Relaxed crystal structures

Bi2In2Se5 (R3m), relaxed in r2SCAN+rVV10:
{"group": "R3m", "cell": {"a": 4.09, "c": 54.603}, "sites": [["Bi", "3a", 0, 0, 0.0362], ["Bi", "3a", 0, 0, 0.6312], ["In", "3a", 0, 0, 0.141], ["In", "3a", 0, 0, 0.1921], ["Se", "3a", 0, 0, 0.9357], ["Se", "3a", 0, 0, 0.3337], ["Se", "3a", 0, 0, 0.7318], ["Se", "3a", 0, 0, 0.4519], ["Se", "3a", 0, 0, 0.5479]]}

CuInSiSe4 (I-4), relaxed in r2SCAN+rVV10:
{"group": "I-4", "cell": {"a": 5.78, "c": 10.32}, "sites": [["Cu", "2a", 0, 0, 0], ["In", "2b", 0, 0, 0.5], ["Si", "2c", 0, 0.5, 0.25], ["Se", "8g", 0.2279, 0.2422, 0.1402]]}
